Relaxed point defects in Sn5ZrCdO13 (C2/m)

Each is one defect in a periodic cell, named by the atoms that it adds and removes. Nearby atoms may have rearranged, and its site needn't be the most stable one. Unless it was free, the lattice is the bulk crystal's, which may come from another functional.

One Zr vacancy (Cd8O104Sn40Zr7, charge -3, atomic moments summing to 0.9 μB), loosely relaxed in r2SCAN:
159
Lattice="-0.5728 -6.4391 6.7519 0.5728 -6.4391 -6.7519 23.0622 -1.6098 -0.3953" pbc="T T T"
Sn 15.11 -8.046 -6.187
O 17.193 -8.037 -5.994
O 19.791 -8.044 -5.745
Cd 11.881 -6.455 -5.663
Sn 21.835 -8.051 -5.566
O 0.819 -6.443 -5.001
Sn 2.145 -8.05 -4.885
O 15.009 -6.436 -4.866
Sn 2.13 -4.828 -4.886
O 3.407 -6.435 -4.761
Sn 5.499 -6.438 -4.615
O 7.455 -6.624 -4.536
O 21.723 -9.659 -4.252
Zr 8.856 -7.92 -4.342
O 21.723 -6.44 -4.254
O 10.241 -9.713 -4.191
O 10.636 -6.797 -3.958
O 18.341 -9.643 -3.794
O 18.339 -6.429 -3.797
O 5.275 -8.064 -3.29
O 5.314 -4.833 -3.294
O 13.526 -11.261 -2.887
O 13.494 -8.073 -2.921
O 13.41 -4.821 -2.944
Zr 14.826 -9.64 -2.802
O 1.901 -8.053 -2.824
Zr 14.705 -6.404 -2.795
O 1.886 -4.831 -2.828
Cd 10.75 -4.834 -2.808
O 16.187 -11.261 -2.675
O 16.151 -8.003 -2.651
O 16.127 -4.82 -2.694
Sn 18.195 -11.259 -2.489
Sn 18.163 -8.033 -2.483
Sn 18.149 -4.82 -2.492
O 8.501 -11.281 -2.308
O 20.247 -11.265 -2.307
O 8.544 -8.08 -2.279
O 20.232 -8.044 -2.302
O 8.493 -4.84 -2.315
O 20.226 -4.824 -2.308
Sn 21.528 -9.65 -2.189
Sn 21.516 -6.431 -2.191
O 22.828 -11.263 -2.075
O 22.822 -8.042 -2.077
Cd 11.485 -7.949 -2.091
O 22.818 -4.824 -2.078
Cd 11.637 -11.272 -1.882
Sn 1.818 -9.663 -1.514
Sn 1.811 -6.439 -1.516
Sn 1.808 -3.223 -1.517
O 3.85 -9.683 -1.364
O 3.84 -6.436 -1.365
O 3.838 -3.234 -1.366
O 18.118 -12.868 -1.168
Sn 5.184 -11.278 -1.225
O 18.119 -9.652 -1.168
Sn 5.139 -8.064 -1.233
O 18.117 -6.423 -1.165
Sn 5.16 -4.836 -1.239
O 18.118 -3.219 -1.166
Sn 5.14 -1.611 -1.233
O 6.448 -9.658 -1.071
O 6.415 -6.465 -1.077
O 6.419 -3.209 -1.077
O 10.565 -9.605 -1.041
Sn 8.47 -6.43 -1.026
O 10.509 -6.307 -1.028
O 10.513 -3.367 -1.024
Sn 8.476 -3.252 -1.02
Sn 8.528 -9.696 -0.949
O 14.734 -12.866 -0.715
O 14.734 -9.656 -0.716
O 14.689 -6.402 -0.714
O 14.689 -3.242 -0.714
O 1.683 -11.271 -0.204
O 1.695 -8.051 -0.206
O 1.684 -4.83 -0.206
O 1.695 -1.612 -0.205
O 21.374 -12.879 -0.124
O 21.369 -9.659 -0.125
O 21.369 -6.438 -0.123
O 21.365 -3.221 -0.124
O 8.683 -11.277 0.327
O 12.539 -11.265 0.347
O 8.576 -8.036 0.33
O 12.549 -8.013 0.306
O 8.401 -4.842 0.337
O 8.579 -1.643 0.334
O 12.549 -1.637 0.312
Sn 14.538 -11.26 0.583
Sn 14.538 -8.036 0.564
Sn 14.544 -4.821 0.623
O 4.903 -11.272 0.816
O 16.612 -11.262 0.794
O 16.62 -8.05 0.757
O 4.853 -8.04 0.807
O 4.951 -4.832 0.825
O 12.581 -4.826 0.773
O 16.623 -4.823 0.775
O 4.854 -1.626 0.807
Sn 17.903 -12.873 0.89
Sn 17.904 -9.655 0.891
Sn 17.899 -6.437 0.894
Sn 17.9 -3.213 0.894
O 19.218 -11.265 1.001
O 19.218 -8.044 1.007
O 19.215 -4.826 1.02
Cd 11.313 -9.636 1.09
Cd 11.254 -6.453 1.08
Cd 11.253 -3.199 1.084
Sn 21.263 -11.27 1.187
Sn 21.261 -8.051 1.186
Sn 21.259 -4.83 1.188
O 0.245 -6.442 1.749
O 0.244 -3.214 1.75
O 0.247 -9.653 1.751
O 14.433 -9.645 1.886
Sn 1.573 -8.045 1.866
O 14.576 -6.469 1.909
Sn 1.554 -4.827 1.865
O 14.576 -3.176 1.91
O 2.834 -9.663 1.99
O 2.837 -6.426 1.991
O 2.837 -3.231 1.992
Sn 4.925 -9.666 2.138
Sn 4.933 -6.452 2.139
Sn 4.933 -3.213 2.141
O 6.882 -9.486 2.216
O 6.96 -6.483 2.256
O 6.96 -3.19 2.256
Zr 8.285 -8.19 2.411
Zr 8.299 -4.837 2.412
O 21.146 -9.659 2.497
O 21.156 -6.441 2.5
O 9.669 -6.399 2.556
O 10.065 -9.311 2.794
O 17.767 -9.651 2.955
O 17.766 -6.438 2.958
O 4.702 -8.041 3.461
O 4.788 -4.834 3.457
O 12.919 -8.009 3.83
O 1.328 -8.049 3.927
O 1.315 -4.833 3.926
Zr 14.132 -9.676 3.957
Zr 14.252 -6.442 3.95
O 15.577 -8.078 4.1
Sn 17.59 -8.045 4.27
O 19.659 -8.041 4.45
O 7.972 -8.037 4.476
Sn 20.941 -9.655 4.561
Sn 20.96 -6.438 4.563
Cd 10.915 -8.164 4.671
O 22.251 -8.052 4.676
Sn 1.243 -6.44 5.239
O 3.276 -6.43 5.387
O 5.877 -6.458 5.681
O 9.993 -6.501 5.709
Sn 7.957 -6.424 5.809

One Sn vacancy (Cd8O104Sn39Zr8, charge -4), loosely relaxed in r2SCAN:
159
Lattice="-0.5728 -6.4391 6.7519 0.5728 -6.4391 -6.7519 23.0622 -1.6098 -0.3953" pbc="T T T"
Sn 15.102 -8.046 -6.174
O 17.186 -8.041 -6.01
O 19.774 -8.052 -5.767
Sn 21.813 -8.052 -5.584
Cd 11.896 -6.435 -5.556
O 0.793 -6.44 -5.021
Sn 2.111 -8.054 -4.891
O 15.099 -6.433 -4.861
Sn 2.115 -4.827 -4.891
O 3.378 -6.442 -4.751
Sn 5.465 -6.445 -4.58
O 7.477 -6.446 -4.49
O 21.706 -9.661 -4.273
O 10.205 -6.443 -4.254
O 21.705 -6.439 -4.274
Zr 8.826 -8.047 -4.221
Zr 8.822 -4.843 -4.226
O 10.343 -9.576 -3.998
O 18.341 -9.652 -3.818
O 18.35 -6.432 -3.821
O 5.31 -8.078 -3.308
O 5.309 -4.811 -3.308
O 13.507 -8.059 -2.975
O 13.506 -4.808 -2.976
Zr 14.806 -9.645 -2.81
O 1.858 -8.061 -2.839
Zr 14.759 -6.433 -2.806
O 1.859 -4.827 -2.84
O 16.18 -11.262 -2.665
O 16.172 -8.034 -2.681
O 16.172 -4.832 -2.681
Sn 18.192 -11.261 -2.506
Sn 18.184 -8.04 -2.507
Sn 18.182 -4.824 -2.507
O 8.439 -8.292 -2.367
O 8.439 -4.6 -2.37
O 8.53 -11.292 -2.256
O 20.249 -11.266 -2.325
O 20.245 -8.047 -2.327
O 20.244 -4.825 -2.326
Sn 21.541 -9.657 -2.208
Sn 21.538 -6.434 -2.208
Cd 11.439 -4.723 -2.162
O 22.836 -11.269 -2.086
Cd 11.451 -8.161 -2.142
O 22.827 -8.046 -2.093
O 22.835 -4.826 -2.089
Cd 11.629 -11.319 -1.885
Sn 1.847 -9.658 -1.516
Sn 1.823 -6.444 -1.526
O 10.572 -6.44 -1.464
Sn 1.846 -3.23 -1.517
O 3.868 -9.645 -1.361
O 3.816 -6.446 -1.392
O 3.867 -3.245 -1.362
O 18.137 -12.873 -1.188
Sn 5.179 -11.266 -1.214
O 18.129 -9.652 -1.191
Sn 5.241 -8.019 -1.221
O 18.128 -6.433 -1.191
Sn 5.238 -4.872 -1.221
O 18.129 -3.215 -1.19
Sn 5.18 -1.628 -1.214
O 6.434 -9.675 -0.991
O 10.57 -9.748 -0.975
O 6.415 -6.444 -1.045
O 6.436 -3.219 -0.993
O 10.57 -3.14 -0.974
O 10.531 -12.881 -0.906
Sn 8.541 -9.631 -0.923
Sn 8.542 -3.259 -0.929
O 14.697 -12.871 -0.734
O 14.687 -9.646 -0.732
O 14.7 -6.434 -0.739
O 14.687 -3.218 -0.732
O 1.687 -11.272 -0.209
O 1.661 -8.054 -0.209
O 1.661 -4.832 -0.209
O 1.686 -1.615 -0.209
O 21.354 -12.879 -0.143
O 21.353 -9.657 -0.144
O 21.353 -6.44 -0.144
O 21.354 -3.222 -0.144
O 8.467 -11.274 0.373
O 12.548 -11.252 0.439
O 12.479 -7.98 0.447
O 8.47 -1.618 0.373
O 12.548 -1.621 0.439
O 12.481 -4.893 0.452
O 8.869 -4.604 0.546
Sn 14.528 -11.256 0.578
O 8.871 -8.291 0.551
Sn 14.444 -8.03 0.574
Cd 10.759 -6.434 0.621
Sn 14.446 -4.836 0.571
O 16.613 -11.264 0.742
O 16.583 -8.049 0.734
O 16.584 -4.819 0.733
O 4.88 -11.285 0.835
O 4.861 -8.048 0.844
O 4.861 -4.838 0.843
O 4.88 -1.603 0.833
Sn 17.896 -12.873 0.866
Sn 17.876 -9.644 0.863
Sn 17.848 -6.435 0.863
Sn 17.874 -3.224 0.865
O 19.203 -11.257 0.985
O 19.192 -8.037 0.987
O 19.19 -4.833 0.987
Cd 11.239 -9.585 1.145
Cd 11.239 -3.288 1.145
Sn 21.243 -11.268 1.167
Sn 21.235 -8.049 1.167
Sn 21.233 -4.833 1.167
O 0.222 -9.656 1.737
O 0.22 -6.44 1.746
O 0.217 -3.224 1.737
O 14.524 -9.643 1.891
Sn 1.55 -8.046 1.859
O 14.568 -6.433 1.899
Sn 1.547 -4.831 1.858
O 14.526 -3.222 1.89
O 2.813 -9.659 1.991
O 2.818 -6.439 2.007
O 2.811 -3.222 1.991
Sn 4.916 -9.656 2.134
Sn 4.935 -6.442 2.141
Sn 4.916 -3.232 2.133
O 6.935 -9.605 2.18
O 6.974 -6.445 2.238
O 6.936 -3.283 2.178
Zr 8.344 -8.056 2.43
Zr 8.342 -4.834 2.431
O 21.133 -9.658 2.479
O 21.135 -6.44 2.481
O 9.71 -6.444 2.658
O 9.772 -9.756 2.755
O 17.769 -9.652 2.934
O 17.769 -6.433 2.935
O 4.764 -8.049 3.469
O 4.764 -4.838 3.47
O 12.938 -8.045 3.833
O 12.938 -4.823 3.834
Zr 14.232 -9.66 3.943
O 1.318 -8.056 3.922
Zr 14.233 -6.433 3.926
O 1.317 -4.831 3.923
O 15.608 -8.044 4.088
Sn 17.62 -8.042 4.246
O 19.678 -8.046 4.428
Sn 20.969 -9.658 4.544
O 7.957 -8.035 4.495
Sn 20.971 -6.436 4.545
O 22.263 -8.049 4.664
Cd 11.061 -8.006 4.876
Sn 1.263 -6.444 5.232
O 3.282 -6.447 5.39
O 5.858 -6.447 5.691
Sn 7.939 -6.445 5.819

One Sn vacancy (Cd8O104Sn39Zr8, charge -3, atomic moments summing to 0.8 μB), loosely relaxed in r2SCAN:
159
Lattice="-0.5728 -6.4391 6.7519 0.5728 -6.4391 -6.7519 23.0622 -1.6098 -0.3953" pbc="T T T"
Sn 15.108 -8.044 -6.131
O 17.178 -8.041 -6.004
O 19.763 -8.051 -5.76
Sn 21.801 -8.05 -5.582
Cd 11.873 -6.438 -5.515
O 0.783 -6.44 -5.021
Sn 2.086 -8.057 -4.898
Sn 2.089 -4.825 -4.898
O 3.363 -6.442 -4.776
O 15.088 -6.431 -4.826
Sn 5.418 -6.445 -4.617
O 7.445 -6.447 -4.52
O 21.701 -9.661 -4.272
Zr 8.74 -8.054 -4.297
O 21.699 -6.438 -4.273
Zr 8.738 -4.839 -4.301
O 10.199 -6.444 -4.175
O 10.311 -9.551 -4.089
O 18.318 -9.648 -3.81
O 18.324 -6.43 -3.812
O 5.32 -8.07 -3.329
O 5.321 -4.82 -3.327
O 13.459 -8.058 -2.952
O 13.46 -4.808 -2.953
Zr 14.796 -9.641 -2.781
O 1.87 -8.059 -2.844
Zr 14.724 -6.433 -2.772
O 1.871 -4.826 -2.844
O 16.174 -11.247 -2.624
O 16.141 -8.028 -2.647
O 16.141 -4.837 -2.648
Sn 18.193 -11.258 -2.494
Sn 18.167 -8.037 -2.496
Sn 18.166 -4.823 -2.497
Cd 11.293 -4.632 -2.452
Cd 11.292 -8.26 -2.443
O 8.637 -8.216 -2.368
O 8.632 -4.676 -2.369
O 8.556 -11.275 -2.28
O 20.246 -11.267 -2.324
O 20.233 -8.045 -2.326
O 20.234 -4.823 -2.324
Sn 21.532 -9.654 -2.206
Sn 21.525 -6.432 -2.207
O 22.836 -11.266 -2.087
O 22.819 -8.044 -2.095
O 22.832 -4.826 -2.092
Cd 11.762 -11.327 -1.724
Sn 1.844 -9.656 -1.522
Sn 1.809 -6.442 -1.529
Sn 1.841 -3.228 -1.523
O 3.88 -9.643 -1.369
O 3.811 -6.445 -1.397
O 10.894 -6.443 -1.375
O 3.878 -3.246 -1.369
O 18.127 -12.871 -1.178
Sn 5.189 -11.26 -1.236
O 18.123 -9.648 -1.182
Sn 5.228 -8.013 -1.238
O 18.116 -6.431 -1.182
Sn 5.224 -4.876 -1.236
O 18.122 -3.216 -1.18
Sn 5.188 -1.633 -1.234
O 6.468 -9.657 -1.059
O 6.418 -6.444 -1.082
O 6.468 -3.235 -1.059
O 10.602 -9.717 -1.005
Sn 8.561 -9.62 -0.959
Sn 8.561 -3.271 -0.961
O 10.602 -3.179 -1.007
O 10.54 -12.884 -0.888
O 14.65 -12.871 -0.704
O 14.624 -9.646 -0.701
O 14.659 -6.43 -0.708
O 14.622 -3.219 -0.701
O 1.694 -11.269 -0.213
O 1.669 -8.054 -0.212
O 1.668 -4.829 -0.213
O 1.694 -1.616 -0.213
O 21.352 -12.878 -0.141
O 21.347 -9.656 -0.141
O 21.347 -6.44 -0.141
O 21.349 -3.222 -0.14
O 8.489 -11.282 0.34
O 8.493 -1.614 0.343
O 12.541 -11.263 0.5
O 8.868 -8.279 0.519
O 8.862 -4.616 0.516
O 12.541 -1.612 0.499
Sn 14.535 -11.257 0.62
Sn 14.462 -8.026 0.61
O 12.489 -7.944 0.57
O 12.492 -4.933 0.589
Sn 14.463 -4.836 0.613
O 16.605 -11.263 0.748
O 16.58 -8.053 0.731
O 16.58 -4.816 0.732
O 4.912 -11.275 0.813
O 4.886 -8.054 0.829
Cd 10.86 -6.438 0.774
O 4.887 -4.834 0.83
O 4.91 -1.613 0.813
Sn 17.893 -12.873 0.875
Sn 17.878 -9.645 0.873
Sn 17.846 -6.436 0.873
Sn 17.874 -3.224 0.875
O 19.193 -11.258 0.992
O 19.183 -8.037 1.001
O 19.18 -4.834 1.001
Cd 11.247 -9.571 1.117
Cd 11.246 -3.305 1.116
Sn 21.233 -11.266 1.169
Sn 21.227 -8.048 1.169
Sn 21.223 -4.833 1.17
O 0.215 -9.652 1.738
O 0.218 -6.44 1.745
O 0.21 -3.227 1.737
O 14.519 -9.643 1.92
Sn 1.538 -8.045 1.854
O 14.616 -6.433 1.932
Sn 1.534 -4.833 1.853
O 14.523 -3.218 1.921
O 2.809 -9.663 1.978
O 2.818 -6.439 1.988
O 2.807 -3.22 1.979
Sn 4.889 -9.656 2.125
Sn 4.917 -6.445 2.122
Sn 4.889 -3.234 2.123
O 6.921 -9.615 2.203
O 6.965 -6.445 2.231
O 6.92 -3.274 2.205
Zr 8.333 -8.046 2.401
Zr 8.331 -4.845 2.403
O 21.129 -9.657 2.481
O 21.134 -6.441 2.483
O 9.667 -6.444 2.639
O 9.737 -9.78 2.663
O 17.746 -9.653 2.942
O 17.743 -6.432 2.945
O 4.764 -8.049 3.453
O 4.764 -4.841 3.452
O 12.945 -8.035 3.837
O 12.947 -4.832 3.84
O 1.336 -8.054 3.919
Zr 14.262 -6.433 3.948
O 1.334 -4.831 3.92
Zr 14.223 -9.664 3.971
O 15.602 -8.058 4.129
Sn 17.623 -8.043 4.258
O 19.677 -8.044 4.431
Sn 20.964 -9.658 4.547
O 7.985 -8.057 4.47
Sn 20.973 -6.436 4.548
O 22.267 -8.05 4.663
Cd 11.186 -8.005 5.028
Sn 1.266 -6.443 5.23
O 3.297 -6.445 5.392
O 5.879 -6.448 5.659
Sn 7.953 -6.449 5.769

One interstitial O atom (Cd8O105Sn40Zr8, charge -2), loosely relaxed in r2SCAN:
161
Lattice="-0.5728 -6.4391 6.7519 0.5728 -6.4391 -6.7519 23.0622 -1.6098 -0.3953" pbc="T T T"
Sn 15.146 -8.042 -6.122
O 17.206 -8.038 -5.939
O 19.798 -8.054 -5.759
Sn 21.836 -8.049 -5.593
Cd 12.067 -6.428 -5.357
O 0.815 -6.428 -5.031
Sn 2.095 -8.046 -4.927
Sn 2.147 -4.834 -4.921
O 3.406 -6.462 -4.819
O 15.05 -6.418 -4.829
Sn 5.485 -6.43 -4.65
O 7.494 -6.357 -4.482
Zr 8.622 -8.055 -4.394
O 10.084 -6.782 -4.37
Zr 9.259 -4.836 -4.35
O 21.726 -9.659 -4.282
O 21.723 -6.441 -4.28
O 10.156 -9.673 -4.233
O 11.392 -4.834 -4.023
O 18.352 -9.659 -3.798
O 18.375 -6.436 -3.797
O 5.338 -8.061 -3.346
O 5.229 -4.836 -3.347
O 13.453 -11.263 -2.879
O 1.894 -8.052 -2.866
O 13.487 -8.023 -2.895
O 1.922 -4.832 -2.86
Zr 14.797 -9.652 -2.776
Zr 14.87 -6.422 -2.752
O 16.156 -11.262 -2.651
O 16.192 -8.07 -2.675
O 13.664 -4.821 -2.676
O 16.246 -4.823 -2.678
Sn 18.186 -11.259 -2.485
Sn 18.21 -8.047 -2.491
Sn 18.243 -4.822 -2.486
O 8.646 -4.834 -2.353
O 8.601 -11.275 -2.283
O 20.246 -11.264 -2.322
O 8.489 -8.085 -2.314
O 20.258 -8.048 -2.32
O 20.274 -4.823 -2.314
Sn 21.539 -9.66 -2.218
Sn 21.548 -6.441 -2.218
O 22.833 -11.269 -2.11
O 22.835 -8.05 -2.112
O 22.839 -4.83 -2.114
Cd 11.604 -4.834 -1.849
Cd 11.607 -11.273 -1.693
Cd 11.678 -8.064 -1.723
Sn 1.818 -9.659 -1.552
Sn 1.814 -6.445 -1.551
Sn 1.817 -3.217 -1.551
O 3.847 -9.646 -1.393
O 3.839 -6.469 -1.387
O 3.84 -3.198 -1.387
Sn 5.135 -11.273 -1.278
Sn 5.181 -8.057 -1.277
Sn 5.11 -4.834 -1.29
Sn 5.183 -1.612 -1.278
O 18.131 -12.869 -1.167
O 6.433 -9.689 -1.153
O 18.128 -9.653 -1.166
O 6.418 -6.413 -1.197
O 18.126 -6.439 -1.171
O 6.419 -3.258 -1.197
O 18.126 -3.206 -1.171
Sn 8.501 -9.659 -0.966
Sn 8.477 -6.439 -1.044
Sn 8.477 -3.228 -1.045
O 10.481 -6.471 -0.898
O 10.481 -3.196 -0.899
O 10.503 -12.922 -0.823
O 10.502 -9.624 -0.823
O 14.758 -12.904 -0.704
O 14.758 -9.62 -0.705
O 14.761 -6.455 -0.674
O 14.763 -3.19 -0.676
O 21.367 -12.879 -0.153
O 1.706 -11.27 -0.241
O 21.373 -9.662 -0.151
O 1.676 -8.053 -0.242
O 21.371 -6.439 -0.154
O 1.689 -4.832 -0.242
O 21.38 -3.218 -0.153
O 1.675 -1.609 -0.242
O 8.446 -11.276 0.333
O 12.638 -11.266 0.305
O 8.257 -8.006 0.268
O 8.407 -4.833 0.282
O 8.258 -1.664 0.27
O 12.532 -4.828 0.417
O 12.576 -8.035 0.454
O 12.578 -1.623 0.451
Sn 14.591 -11.261 0.571
Sn 14.571 -8.043 0.63
Sn 14.533 -4.821 0.589
O 4.885 -11.276 0.769
O 16.64 -11.266 0.783
O 4.982 -8.053 0.787
O 16.631 -8.05 0.813
O 4.847 -4.836 0.758
O 16.614 -4.823 0.783
O 4.983 -1.617 0.787
Sn 17.932 -12.878 0.893
Sn 17.926 -9.655 0.893
Sn 17.904 -6.431 0.887
Sn 17.906 -3.219 0.887
O 19.229 -11.264 1
O 19.219 -8.039 0.992
O 19.213 -4.825 0.984
Sn 21.268 -11.273 1.16
Sn 21.251 -8.049 1.158
Cd 11.288 -6.45 1.22
Sn 21.248 -4.83 1.156
Cd 11.288 -3.205 1.22
Cd 11.491 -9.671 1.396
O 0.244 -9.677 1.72
O 0.226 -6.444 1.716
O 0.224 -3.223 1.716
Sn 1.524 -8.061 1.824
Sn 1.522 -4.833 1.824
O 14.476 -9.668 1.923
O 2.833 -9.646 1.934
O 2.793 -6.454 1.93
O 14.484 -6.419 1.925
O 2.794 -3.214 1.929
O 14.484 -3.226 1.925
Sn 4.912 -9.684 2.099
Sn 4.835 -6.433 2.093
Sn 4.836 -3.24 2.092
O 6.838 -6.326 2.243
O 6.839 -3.341 2.244
O 6.922 -9.754 2.268
O 9.509 -9.325 2.38
Zr 8.047 -8.052 2.356
Zr 8.299 -4.835 2.393
O 21.158 -9.66 2.47
O 9.583 -6.435 2.519
O 21.146 -6.438 2.469
O 17.799 -9.646 2.955
O 17.78 -6.423 2.954
O 4.766 -8.053 3.405
O 4.642 -4.836 3.409
O 12.915 -8.062 3.856
O 1.321 -8.05 3.885
O 1.336 -4.831 3.887
Zr 14.299 -9.662 3.999
Zr 14.225 -6.432 3.976
O 15.62 -8.014 4.076
Sn 17.638 -8.035 4.262
O 7.914 -8.025 4.437
O 19.686 -8.046 4.429
Sn 20.983 -9.65 4.534
Sn 20.962 -6.432 4.533
O 22.265 -8.038 4.641
Cd 11.104 -8.043 5.027
Sn 1.248 -6.441 5.2
O 3.276 -6.461 5.359
O 5.861 -6.419 5.597
Sn 7.929 -6.453 5.785

One interstitial O atom (Cd8O105Sn40Zr8, charge -1, atomic moments summing to 0.9 μB), loosely relaxed in r2SCAN:
161
Lattice="-0.5728 -6.4391 6.7519 0.5728 -6.4391 -6.7519 23.0622 -1.6098 -0.3953" pbc="T T T"
Sn 15.143 -8.041 -6.138
O 17.196 -8.039 -5.96
O 19.791 -8.052 -5.758
Sn 21.834 -8.05 -5.591
Cd 12.027 -6.45 -5.421
O 0.819 -6.431 -5.032
Sn 2.101 -8.047 -4.927
Sn 2.141 -4.834 -4.922
O 3.414 -6.457 -4.817
O 15.045 -6.424 -4.84
Sn 5.484 -6.434 -4.651
O 7.517 -6.377 -4.484
Zr 8.675 -8.077 -4.382
O 21.725 -9.659 -4.281
O 10.158 -6.755 -4.282
O 21.722 -6.441 -4.279
Zr 9.09 -4.838 -4.345
O 10.171 -9.669 -4.231
O 11.184 -4.832 -4.037
O 18.331 -9.656 -3.801
O 18.347 -6.436 -3.799
O 5.36 -8.059 -3.344
O 5.281 -4.837 -3.343
O 1.91 -8.051 -2.864
O 13.467 -8.023 -2.923
O 1.933 -4.831 -2.859
Zr 14.794 -9.65 -2.786
Zr 14.853 -6.423 -2.769
O 13.591 -4.822 -2.784
O 16.141 -11.261 -2.659
O 16.17 -8.065 -2.671
O 16.212 -4.822 -2.675
Sn 18.178 -11.259 -2.489
Sn 18.198 -8.045 -2.491
Sn 18.226 -4.822 -2.488
O 8.607 -11.278 -2.29
O 20.239 -11.264 -2.322
O 8.512 -8.08 -2.309
O 20.248 -8.047 -2.319
O 8.62 -4.837 -2.331
O 20.262 -4.824 -2.316
Sn 21.535 -9.658 -2.216
Sn 21.543 -6.439 -2.216
O 22.833 -11.268 -2.107
O 22.835 -8.049 -2.11
O 22.839 -4.829 -2.111
Cd 11.632 -4.833 -1.787
Cd 11.641 -11.273 -1.685
Cd 11.676 -8.062 -1.734
Sn 1.818 -9.658 -1.552
Sn 1.817 -6.443 -1.551
Sn 1.819 -3.217 -1.552
O 3.857 -9.65 -1.392
O 3.853 -6.462 -1.388
O 3.854 -3.205 -1.388
Sn 5.142 -11.273 -1.279
Sn 5.177 -8.056 -1.277
Sn 5.129 -4.834 -1.285
Sn 5.179 -1.612 -1.277
O 18.11 -12.869 -1.171
O 6.445 -9.685 -1.153
O 18.107 -9.654 -1.171
O 6.435 -6.423 -1.18
O 18.108 -6.437 -1.174
O 6.436 -3.247 -1.18
O 18.108 -3.209 -1.174
Sn 8.503 -9.667 -0.979
Sn 8.486 -6.447 -1.024
Sn 8.486 -3.228 -1.024
O 10.49 -6.466 -0.894
O 10.49 -3.201 -0.893
O 10.506 -12.911 -0.835
O 10.505 -9.636 -0.835
O 14.705 -12.887 -0.712
O 14.705 -9.633 -0.713
O 14.721 -6.443 -0.696
O 14.722 -3.199 -0.696
O 21.365 -12.879 -0.15
O 1.717 -11.269 -0.241
O 1.694 -8.052 -0.241
O 21.369 -6.44 -0.151
O 1.705 -4.83 -0.241
O 21.375 -3.219 -0.15
O 1.694 -1.609 -0.241
O 21.37 -9.662 -0.149
O 8.45 -11.278 0.335
O 8.314 -8.029 0.289
O 8.42 -4.836 0.297
O 8.313 -1.647 0.291
O 12.599 -11.266 0.39
O 12.571 -8.028 0.436
O 12.537 -4.826 0.421
O 12.572 -1.627 0.435
Sn 14.581 -11.259 0.582
Sn 14.568 -8.038 0.614
Sn 14.539 -4.819 0.59
O 4.928 -11.276 0.776
O 16.628 -11.265 0.776
O 5.003 -8.055 0.79
O 16.621 -8.048 0.792
O 4.896 -4.837 0.768
O 16.608 -4.823 0.777
O 5.004 -1.617 0.791
Sn 17.926 -12.877 0.891
Sn 17.921 -9.655 0.891
Sn 17.904 -6.432 0.886
Sn 17.906 -3.218 0.886
O 19.221 -11.265 1
O 19.213 -8.041 0.994
O 19.209 -4.826 0.988
Sn 21.265 -11.273 1.162
Sn 21.251 -8.05 1.16
Cd 11.321 -6.443 1.237
Sn 21.249 -4.83 1.159
Cd 11.321 -3.211 1.238
Cd 11.453 -9.646 1.331
O 0.248 -9.674 1.719
O 0.232 -6.444 1.717
O 0.231 -3.222 1.717
Sn 1.53 -8.059 1.824
Sn 1.526 -4.833 1.824
O 2.841 -9.651 1.935
O 14.473 -9.656 1.912
O 2.81 -6.451 1.932
O 14.472 -6.42 1.914
O 2.81 -3.216 1.931
O 14.473 -3.22 1.914
Sn 4.911 -9.68 2.099
Sn 4.851 -6.436 2.095
Sn 4.852 -3.239 2.094
O 6.944 -9.737 2.266
O 6.871 -6.358 2.254
O 6.872 -3.315 2.255
Zr 8.101 -8.035 2.368
Zr 8.31 -4.837 2.395
O 21.155 -9.66 2.472
O 9.583 -9.358 2.469
O 9.599 -6.443 2.52
O 21.146 -6.438 2.471
O 17.772 -9.647 2.952
O 17.759 -6.425 2.951
O 4.787 -8.056 3.407
O 4.686 -4.837 3.41
O 12.894 -8.061 3.828
O 1.337 -8.049 3.887
O 1.348 -4.83 3.889
O 12.865 -4.823 3.852
Zr 14.281 -9.66 3.982
Zr 14.221 -6.433 3.966
O 15.597 -8.018 4.08
Sn 17.625 -8.036 4.261
O 7.939 -8.035 4.44
O 19.676 -8.046 4.429
Sn 20.975 -9.651 4.536
Sn 20.959 -6.433 4.535
O 22.264 -8.039 4.643
Cd 11.104 -8.045 5.018
Sn 1.248 -6.44 5.2
O 3.285 -6.457 5.36
O 5.873 -6.425 5.598
Sn 7.931 -6.452 5.772
